Relaxed point defects in SrHfGeO5 (C2/c)

Each is one defect in a periodic cell, named by the atoms that it adds and removes. Nearby atoms may have rearranged, and its site needn't be the most stable one. Unless it was free, the lattice is the bulk crystal's, which may come from another functional.

Mn in place of one Sr atom (Ge10Hf10MnO50Sr9, charge +2, atomic moments summing to 2.9 μB), loosely relaxed in r2SCAN:
80
Lattice="6.4934 4.6574 -6.8767 7.4484 4.6574 6.9051 10.4563 -4.6574 0.0213" pbc="T T T"
O 16.058 1.167 -5.231
Ge 12.745 1.661 -5.118
Sr 9.265 3.092 -5.134
O 11.679 2.759 -4.255
O 4.65 2.809 -4.25
O 10.134 5.291 -4.096
O 13.554 0.599 -3.98
Hf 8.481 0.019 -3.435
Hf 12.017 4.692 -3.405
Hf 15.46 0.072 -3.331
O 10.426 -0.616 -2.88
O 6.93 4.065 -2.931
O 13.873 4.035 -2.758
O 8.879 1.961 -2.662
O 12.378 6.607 -2.615
O 15.834 1.886 -2.468
Sr 11.296 1.61 -1.775
Ge 7.758 2.996 -1.765
Sr 14.84 6.212 -1.835
Ge 11.249 -1.632 -1.712
O 14.722 -0.653 -1.713
Sr 4.234 1.591 -1.739
Sr 18.21 1.615 -1.685
Ge 21.68 2.943 -1.665
O 11.206 3.999 -1.716
O 7.895 -0.693 -1.635
Ge 14.721 2.97 -1.63
O 18.301 4 -1.607
O 6.7 1.936 -0.775
O 13.596 1.974 -0.671
O 10.143 6.576 -0.718
O 17.107 6.624 -0.688
O 10.033 -2.557 -0.616
O 5.135 -0.628 -0.616
O 12.057 -0.543 -0.61
O 8.522 4.105 -0.626
O 15.553 4.104 -0.548
O 22.457 4.097 -0.525
Hf 6.947 0.04 -0.049
Hf 10.439 4.604 0.015
Hf 13.942 9.228 0.03
Hf 13.959 0.028 0.06
Hf 17.448 4.669 0.057
O 19.421 5.289 0.605
O 14.269 -1.966 0.734
O 1.816 0.595 0.671
O 15.866 0.591 0.663
O 10.689 2.554 0.7
O 12.34 5.212 0.704
O 7.493 -2.004 0.773
O 17.812 2.72 0.82
O 9.052 0.064 0.875
O 14.275 7.407 0.86
Mn 9.302 -1.876 0.969
O 6.383 0.656 1.746
Ge 2.71 1.722 1.726
Sr 20.21 3.062 1.686
O 9.684 5.312 1.748
O 13.162 0.637 1.76
Ge 9.726 1.54 1.805
Ge 16.692 1.719 1.756
Sr 13.146 3.04 1.785
Sr 6.144 3.077 1.813
O 16.758 5.351 1.806
Ge 13.167 6.345 1.783
O 8.571 2.667 2.607
O 12.066 -1.963 2.727
O 15.553 2.745 2.674
O 17.459 0.629 2.942
O 14.001 5.285 2.939
O 10.521 0.763 3.151
Hf 8.939 4.619 3.425
Hf 12.387 -0.063 3.469
O 14.387 -0.668 4.02
O 10.835 4.026 4.103
O 12.861 1.944 4.236
O 19.731 1.873 4.352
Sr 15.215 1.529 4.95
Ge 11.718 2.914 5.175
O 8.122 4.017 5.198

Mn in place of one Sr atom (Ge10Hf10MnO50Sr9, charge +4, atomic moments summing to 1 μB), loosely relaxed in r2SCAN:
80
Lattice="6.4934 4.6574 -6.8767 7.4484 4.6574 6.9051 10.4563 -4.6574 0.0213" pbc="T T T"
Sr 9.246 3.075 -5.224
Ge 12.663 1.649 -5.093
O 16.01 1.211 -5.018
Mn 15.306 2.678 -4.405
O 4.656 2.744 -4.208
O 11.556 2.695 -4.225
O 10.149 5.201 -4.117
O 13.601 0.621 -3.991
Hf 11.954 4.629 -3.545
Hf 8.505 0.008 -3.442
Hf 15.464 -0.14 -3.317
O 14.052 3.574 -3.211
O 10.44 -0.566 -2.933
O 8.854 1.972 -2.717
O 15.82 1.962 -2.697
O 6.96 4.117 -2.714
O 12.396 6.565 -2.615
Ge 11.233 -1.666 -1.787
O 18.001 4.067 -1.819
O 7.774 -0.681 -1.688
Ge 7.715 2.858 -1.712
O 11.508 4.02 -1.702
Sr 14.736 6.332 -1.723
O 14.755 -0.633 -1.637
Sr 4.157 1.556 -1.562
Sr 11.163 1.576 -1.615
Sr 18.203 1.621 -1.612
Ge 14.67 2.912 -1.619
Ge 11.345 7.613 -1.644
O 10.124 -2.732 -0.921
O 6.54 1.892 -0.808
O 10.129 6.631 -0.795
O 12.101 -0.594 -0.698
O 13.568 1.945 -0.688
O 15.433 4.149 -0.668
O 17.059 6.626 -0.736
O 5.145 -0.708 -0.494
O 22.511 4.092 -0.468
O 8.661 3.655 -0.349
Hf 10.494 -4.527 -0.053
Hf 7.024 0.05 -0.009
Hf 17.409 4.694 0.009
Hf 10.784 4.805 -0.012
Hf 13.871 0.002 0.094
O 8.946 0.866 0.294
O 19.371 5.281 0.595
O 12.575 5.383 0.573
O 15.784 0.626 0.706
O 1.866 0.666 0.653
O 17.757 2.738 0.725
O 14.277 -1.92 0.847
O 10.935 2.86 0.766
O 14.311 7.587 0.935
Ge 9.25 2.426 1.017
O 7.512 -1.905 1.125
Ge 16.678 1.747 1.75
O 9.795 5.293 1.67
O 16.583 5.32 1.682
O 12.93 0.617 1.758
O 6.452 0.727 1.796
Ge 2.73 1.707 1.774
Sr 20.136 3.066 1.782
Ge 13.308 6.426 1.81
Sr 13.125 3.064 1.928
Sr 6.051 3.155 1.961
O 9.762 -0.802 2.08
O 8.562 2.819 2.584
O 15.552 2.728 2.713
O 17.558 0.692 2.873
O 12.252 -2.049 2.968
O 14.007 5.298 2.959
Hf 9.023 4.734 3.428
Hf 12.696 -0.137 3.555
O 14.569 -0.601 4.042
O 10.903 4.061 4.122
O 19.832 1.988 4.182
O 12.799 1.874 4.254
Sr 15.297 1.621 5.106
Ge 11.737 2.934 5.218
O 8.211 4.059 5.194

Mn in place of one Sr atom (Ge10Hf10MnO50Sr9, charge +5, atomic moments summing to 3.6 μB), loosely relaxed in HSE06:
80
Lattice="6.4934 4.6574 -6.8767 7.4484 4.6574 6.9051 10.4563 -4.6574 0.0213" pbc="T T T"
Ge 12.755 1.733 -5.066
Sr 9.092 3.076 -5.125
O 16.169 2.47 -4.726
O 4.677 2.726 -4.154
O 13.745 0.601 -4.14
O 11.616 2.698 -4.129
O 10.061 5.162 -4.141
Hf 11.867 4.69 -3.53
Hf 8.498 -0.093 -3.281
Hf 15.466 -0.079 -3.216
O 14.277 3.779 -3.127
O 10.432 -0.61 -2.888
O 6.973 3.983 -2.938
O 12.317 6.612 -2.709
O 8.895 1.863 -2.613
O 15.972 1.713 -2.388
Ge 11.205 -1.745 -1.759
Sr 11.309 1.549 -1.752
Ge 7.771 2.918 -1.758
Sr 14.721 6.149 -1.814
Sr 18.303 1.547 -1.731
Sr 4.148 1.561 -1.677
Ge 14.851 2.83 -1.65
Ge 21.679 2.955 -1.714
O 11.634 4.007 -1.674
O 18.173 3.957 -1.719
O 7.68 -0.723 -1.64
O 14.747 -0.729 -1.638
O 10.067 -2.848 -0.973
O 13.629 1.908 -0.789
O 6.655 1.952 -0.759
O 10.175 6.526 -0.809
O 17.018 6.572 -0.769
O 12.084 -0.65 -0.711
O 8.669 4.021 -0.706
O 5.007 -0.657 -0.586
O 15.504 4.076 -0.585
O 22.443 4.069 -0.539
Hf 10.568 4.58 -0.155
Hf 17.477 4.633 -0.084
Hf 6.817 0.035 -0.041
Hf 13.876 -0.026 0.077
O 8.864 0.374 0.746
O 1.672 0.596 0.749
O 15.744 0.619 0.736
O 10.811 2.612 0.696
O 19.305 5.356 0.712
O 14.246 -2.011 0.765
O 17.786 2.753 0.78
O 14.19 7.431 0.775
O 12.217 5.222 0.872
O 7.395 -1.751 1.044
O 12.946 0.647 1.678
Ge 2.674 1.682 1.715
Ge 9.723 1.682 1.693
Ge 16.693 1.726 1.726
Sr 13.249 3.036 1.741
Sr 6.206 3.104 1.727
Sr 20.203 3.126 1.729
O 9.799 5.307 1.674
O 6.405 0.674 1.811
O 16.65 5.291 1.765
Ge 13.2 6.374 1.782
Mn 8.758 -0.84 2.169
O 8.641 2.72 2.613
O 17.701 0.597 2.656
O 14.235 5.284 2.712
O 15.621 2.664 2.782
O 12.245 -2.044 2.891
O 10.155 0.359 2.858
Hf 12.448 -0.117 3.426
Hf 8.978 4.621 3.473
O 14.359 -0.575 4.068
O 10.866 4.058 4.06
O 12.7 1.888 4.182
O 19.777 1.886 4.211
O 8.199 3.891 5.138
Sr 15.093 1.549 5.186
Ge 11.645 2.907 5.16
Hf 7.439 4.628 6.689

Mn in place of one Sr atom (Ge10Hf10MnO50Sr9, charge +3, atomic moments summing to 2.1 μB), loosely relaxed in HSE06:
80
Lattice="6.4934 4.6574 -6.8767 7.4484 4.6574 6.9051 10.4563 -4.6574 0.0213" pbc="T T T"
Sr 9.21 3.021 -5.164
Ge 12.751 1.684 -5.139
O 16.067 2.629 -4.681
O 10.306 5.152 -4.306
O 13.731 0.595 -4.162
O 11.645 2.651 -4.163
O 4.69 2.783 -4.249
O 18.861 2.538 -3.892
Hf 11.995 4.589 -3.448
Hf 15.442 -0.044 -3.234
O 14.074 3.764 -3.004
O 10.373 -0.636 -2.86
O 6.927 4.027 -2.88
O 8.856 1.907 -2.661
O 12.363 6.565 -2.7
O 15.907 1.749 -2.385
Sr 4.235 1.544 -1.863
Sr 14.832 6.156 -1.883
Ge 11.201 -1.745 -1.762
O 7.723 -0.689 -1.697
O 14.688 -0.722 -1.674
Sr 11.216 1.54 -1.703
Ge 7.767 2.949 -1.749
O 11.451 3.973 -1.687
O 18.114 3.993 -1.706
Ge 11.298 7.577 -1.705
Sr 18.223 1.571 -1.612
Ge 14.783 2.838 -1.601
O 10.126 -2.873 -0.926
O 10.177 6.569 -0.792
O 12.065 -0.639 -0.711
O 13.584 1.903 -0.718
O 6.659 1.964 -0.736
O 8.658 4.032 -0.687
O 17.064 6.593 -0.731
O 5.033 -0.608 -0.643
O 15.486 4.078 -0.583
O 22.542 4.038 -0.549
Hf 6.881 0.019 -0.134
Hf 10.542 4.644 -0.018
Hf 17.428 4.648 0.041
Hf 13.843 -0.04 0.085
O 8.952 0.364 0.636
O 19.388 5.294 0.607
O 14.257 -2.001 0.749
O 15.739 0.568 0.743
O 10.803 2.627 0.748
O 12.401 5.225 0.672
O 1.726 0.577 0.784
O 17.753 2.699 0.796
O 14.28 7.432 0.822
O 7.355 -1.803 0.927
O 12.894 0.575 1.719
Ge 2.749 1.649 1.726
Ge 9.623 1.72 1.661
Sr 20.213 3.076 1.709
O 9.775 5.349 1.674
O 16.661 5.308 1.743
Ge 13.223 6.355 1.747
Ge 16.647 1.696 1.761
Sr 13.153 3.023 1.811
Sr 6.166 3.061 1.769
O 6.808 0.511 1.927
Mn 8.493 -0.679 2.187
O 8.531 2.833 2.476
O 15.54 2.692 2.722
O 17.504 0.588 2.844
O 14.004 5.28 2.913
O 9.83 0.496 2.973
Hf 8.972 4.688 3.326
Hf 15.936 4.635 3.446
Hf 12.564 -0.175 3.532
O 10.866 3.989 3.998
O 14.455 -0.581 4.097
O 12.75 1.861 4.216
O 19.786 1.922 4.184
Ge 11.662 2.901 5.145
O 8.312 3.896 5.11
Sr 15.216 1.577 5.178
Hf 7.546 4.58 6.669

Mn in place of one Sr atom (Ge10Hf10MnO50Sr9, charge +2, atomic moments summing to 2.9 μB), loosely relaxed in HSE06:
80
Lattice="6.4934 4.6574 -6.8767 7.4484 4.6574 6.9051 10.4563 -4.6574 0.0213" pbc="T T T"
O 16.066 1.198 -5.244
Ge 12.749 1.653 -5.117
Sr 9.274 3.079 -5.137
O 4.659 2.81 -4.251
O 11.696 2.754 -4.258
O 10.139 5.279 -4.11
O 13.565 0.591 -3.998
Hf 8.483 0.021 -3.436
Hf 12.021 4.689 -3.411
Hf 15.453 0.066 -3.315
O 10.416 -0.605 -2.856
O 6.917 4.071 -2.908
O 8.869 1.965 -2.669
O 13.87 4.038 -2.742
O 12.37 6.605 -2.617
O 15.823 1.885 -2.473
Sr 11.29 1.621 -1.763
Ge 7.76 3 -1.765
Sr 14.842 6.207 -1.839
Ge 11.246 -1.616 -1.703
O 14.713 -0.655 -1.706
Sr 4.221 1.597 -1.732
Sr 18.209 1.622 -1.687
Ge 21.684 2.946 -1.665
O 11.208 4 -1.719
O 7.875 -0.689 -1.645
Ge 14.721 2.971 -1.628
O 18.292 3.997 -1.609
O 6.705 1.942 -0.781
O 13.607 1.972 -0.667
O 10.152 6.576 -0.722
O 17.117 6.622 -0.691
O 10.022 -2.542 -0.602
O 5.139 -0.62 -0.632
O 12.059 -0.534 -0.611
O 8.532 4.11 -0.641
O 15.563 4.103 -0.561
O 22.468 4.099 -0.539
Hf 6.946 0.051 -0.056
Hf 10.442 4.605 0.011
Hf 13.948 9.22 0.022
Hf 13.956 0.027 0.072
Hf 17.451 4.666 0.057
O 19.421 5.285 0.617
O 14.262 -1.966 0.742
O 1.809 0.588 0.689
O 15.86 0.586 0.68
O 10.682 2.558 0.706
O 12.334 5.212 0.717
O 7.498 -2.009 0.766
O 17.807 2.719 0.82
O 9.05 0.061 0.876
O 14.266 7.409 0.859
Mn 9.289 -1.873 0.966
O 6.376 0.659 1.737
Ge 2.714 1.713 1.73
Sr 20.214 3.051 1.677
O 13.169 0.643 1.769
Ge 9.725 1.534 1.799
Ge 16.695 1.715 1.755
Sr 13.146 3.036 1.787
Sr 6.148 3.069 1.815
O 9.691 5.309 1.751
O 16.757 5.347 1.803
Ge 13.166 6.344 1.782
O 8.582 2.659 2.613
O 12.082 -1.964 2.727
O 15.565 2.74 2.677
O 17.472 0.622 2.922
O 14.01 5.283 2.919
O 10.531 0.747 3.124
Hf 8.94 4.62 3.425
Hf 12.386 -0.065 3.47
O 14.383 -0.661 4.039
O 10.828 4.032 4.119
O 12.849 1.945 4.236
O 19.707 1.873 4.369
Sr 15.196 1.538 4.941
Ge 11.717 2.919 5.175
O 8.125 4.01 5.197

Mn in place of one Sr atom (Ge10Hf10MnO50Sr9, charge +1, atomic moments summing to 3.8 μB), loosely relaxed in HSE06:
80
Lattice="6.4934 4.6574 -6.8767 7.4484 4.6574 6.9051 10.4563 -4.6574 0.0213" pbc="T T T"
O 16.043 1.085 -5.238
Ge 12.734 1.678 -5.094
Sr 9.248 3.075 -5.124
O 4.649 2.803 -4.253
O 11.643 2.746 -4.216
O 10.11 5.292 -4.076
O 13.522 0.598 -3.95
Hf 8.483 0.009 -3.427
Hf 15.454 0.076 -3.368
Hf 12.001 4.681 -3.408
O 10.409 -0.624 -2.866
O 6.922 4.055 -2.909
O 13.866 4.046 -2.754
O 8.867 1.95 -2.66
O 12.364 6.603 -2.617
O 15.828 1.9 -2.505
Sr 4.262 1.606 -1.755
Sr 11.287 1.6 -1.768
Ge 7.753 2.984 -1.754
Sr 14.823 6.226 -1.819
Ge 11.248 -1.668 -1.724
O 7.837 -0.698 -1.656
O 14.76 -0.647 -1.707
Sr 18.209 1.62 -1.696
Ge 21.68 2.946 -1.669
O 11.215 3.99 -1.708
Ge 14.724 2.974 -1.647
O 18.285 3.997 -1.62
O 6.716 1.925 -0.757
O 10.117 -2.6 -0.66
O 12.095 -0.552 -0.671
O 13.612 1.974 -0.685
O 10.144 6.578 -0.729
O 17.116 6.621 -0.699
O 5.132 -0.616 -0.625
O 8.534 4.106 -0.645
O 15.559 4.104 -0.575
O 22.478 4.091 -0.557
Hf 6.969 0.005 -0.009
Hf 13.957 0.022 0.042
Hf 10.444 4.608 0.012
Hf 13.95 9.283 0.016
Hf 17.455 4.668 0.055
O 14.27 -1.962 0.748
O 1.85 0.577 0.68
O 15.863 0.585 0.677
O 10.704 2.585 0.723
O 12.344 5.22 0.706
O 19.386 5.272 0.669
O 9.044 0.134 0.83
O 17.798 2.719 0.823
O 7.427 -1.979 0.852
O 14.266 7.43 0.856
Mn 9.342 -1.85 1.106
O 13.163 0.64 1.75
O 6.328 0.672 1.744
Ge 2.715 1.719 1.727
Sr 20.187 3.054 1.73
O 9.689 5.31 1.738
Ge 9.719 1.546 1.784
Ge 16.689 1.712 1.759
Sr 13.151 3.034 1.785
Sr 6.159 3.071 1.806
O 16.702 5.342 1.782
Ge 13.175 6.358 1.771
O 8.585 2.667 2.615
O 12.061 -1.953 2.701
O 15.559 2.729 2.686
O 17.483 0.624 2.917
O 14 5.29 2.92
O 10.534 0.74 3.1
Hf 8.957 4.627 3.43
Hf 12.396 -0.051 3.465
O 14.382 -0.654 4.037
O 10.854 4.031 4.102
O 12.854 1.941 4.242
O 19.763 1.898 4.287
Sr 15.214 1.546 5.007
Ge 11.726 2.923 5.18
O 8.151 4.019 5.19

Mn in place of one Sr atom (Ge10Hf10MnO50Sr9, atomic moments summing to 4.7 μB), relaxed in HSE06:
80
Lattice="6.4934 4.6574 -6.8767 7.4484 4.6574 6.9051 10.4563 -4.6574 0.0213" pbc="T T T"
Hf 6.498 4.642 -6.859
O 16.148 0.902 -5.178
Ge 12.739 1.691 -5.123
Sr 9.248 3.074 -5.138
O 11.636 2.735 -4.211
O 4.648 2.772 -4.239
O 10.083 5.281 -4.054
O 13.535 0.614 -3.972
Hf 8.484 0.007 -3.428
Hf 15.477 0.076 -3.412
Hf 11.986 4.672 -3.406
O 10.414 -0.621 -2.874
O 6.932 4.038 -2.888
O 13.858 4.048 -2.754
O 8.87 1.945 -2.653
O 12.35 6.601 -2.623
O 15.832 1.897 -2.502
Sr 4.283 1.609 -1.757
Sr 11.279 1.59 -1.764
Sr 14.801 6.241 -1.791
Ge 11.237 -1.694 -1.737
O 7.819 -0.673 -1.668
O 14.753 -0.653 -1.707
Sr 18.214 1.611 -1.721
Ge 7.752 2.97 -1.734
Ge 14.718 2.966 -1.656
Ge 21.677 2.953 -1.671
O 11.201 3.982 -1.705
O 18.262 3.992 -1.636
O 10.113 -2.666 -0.744
O 12.075 -0.576 -0.667
O 6.706 1.928 -0.74
O 13.602 1.967 -0.696
O 10.134 6.584 -0.737
O 17.121 6.616 -0.709
O 5.114 -0.596 -0.632
O 8.539 4.098 -0.63
O 15.545 4.097 -0.576
O 22.482 4.072 -0.549
Hf 6.984 -0.015 0.02
Hf 13.955 0.006 0.018
Hf 10.449 4.622 0.023
Hf 17.45 4.659 0.052
O 1.895 0.578 0.644
O 15.852 0.585 0.682
O 12.354 5.223 0.692
O 19.357 5.24 0.695
O 7.362 -1.988 0.767
O 14.281 -1.957 0.764
O 8.992 0.288 0.81
O 10.736 2.636 0.754
O 17.786 2.714 0.823
O 14.285 7.4 0.839
Mn 9.471 -1.791 1.19
O 13.156 0.638 1.737
O 6.27 0.673 1.743
Ge 2.72 1.713 1.725
O 9.684 5.316 1.736
Ge 9.71 1.604 1.786
Ge 16.68 1.706 1.766
Sr 13.151 3.032 1.784
Sr 6.172 3.07 1.79
Sr 20.181 3.055 1.757
O 16.675 5.344 1.765
Ge 13.184 6.356 1.766
O 8.574 2.698 2.639
O 12.082 -1.949 2.709
O 15.556 2.725 2.696
O 17.485 0.622 2.915
O 14 5.279 2.914
O 10.542 0.764 3.078
Hf 8.955 4.639 3.45
Hf 12.398 -0.035 3.459
O 14.38 -0.63 4.052
O 10.867 4.034 4.078
O 12.855 1.945 4.248
O 19.787 1.919 4.256
Sr 15.206 1.567 5.092
Ge 11.725 2.937 5.177
O 8.18 4.011 5.195
